Sr6ZrSe8 (Fm-3m)

This crystal was modelled from Ca6ZrSe8 (Fm-3m; itself a constructed crystal) by replacing Ca by Sr.

Our DFT code relaxed the cell in r2SCAN, with our DFT code's soft PAW datasets, plane waves to 500 eV, Gaussian smearing of 0.02 eV. That geometry also served for the hybrid HSE06 (our DFT code).

Computing times, on virtual CPUs of a shared AMD EPYC server
Method | k-points | One run
r2SCAN (our DFT code) | 4×4×4 | 55 s on 1 CPU
revTPSS (VASP) | 4×4×4 | not given
HSE06 (our DFT code) | 2×2×2 | 42 s on 2 CPUs
DSH (VASP) | 2×2×2 | not given
One run is the wall time to compute the 15-atom cell from scratch, at fixed geometry with those k-points, plus any analysis of its bands, orbitals and charges, which differs between methods. One run of DSH (VASP) leaves out the run for its permittivity.

For the thermal conductivity, force constants were fitted to randomly displaced supercells, with k-meshes of their own, for the phonons' Boltzmann equation with three-phonon, four-phonon and isotope scattering. The crystal is perfect, ordered and at its 0 K volume, and conduction and scattering by electrons are left out. With r2SCAN or PBEsol, half of about 90 measured crystals came within a fifth and nine in ten within a factor of 2, not counting the softest and most anharmonic, for which no value is given. Heat that tunnels between modes is added, by Wigner's formula. A learned potential lacks long-range dipole forces, and is typically 10 to 25% from DFT.

Method | Band gap (eV) | Formation energy (eV/atom) | Volume per atom (Å³) | Mean lattice thermal conductivity at 300 K (W/(m K))
r2SCAN | 2.28 | −2.209 | 31.69 | 3.29
HSE06 | 2.78 | n/a | n/a | n/a

In r2SCAN the gap is direct; the valence edge is mainly Se p; the conduction edge is mainly Zr d and Sr d. The hybrid DSH in the program VASP disagrees on the band gap, giving 3.55 eV.

At 0 K, r2SCAN finds no imaginary vibration at the zone centre.

data_Sr6ZrSe8
_symmetry_space_group_name_H-M 'Fm-3m'
_symmetry_Int_Tables_number 225
_cell_length_a 12.389
_cell_length_b 12.389
_cell_length_c 12.389
_cell_angle_alpha 90
_cell_angle_beta 90
_cell_angle_gamma 90
loop_
_atom_site_label
_atom_site_fract_x
_atom_site_fract_y
_atom_site_fract_z
Sr1 0 0.25 0.25
Se1 0.25 0.25 0.25
Se2 0 0 0.2222
Zr1 0 0 0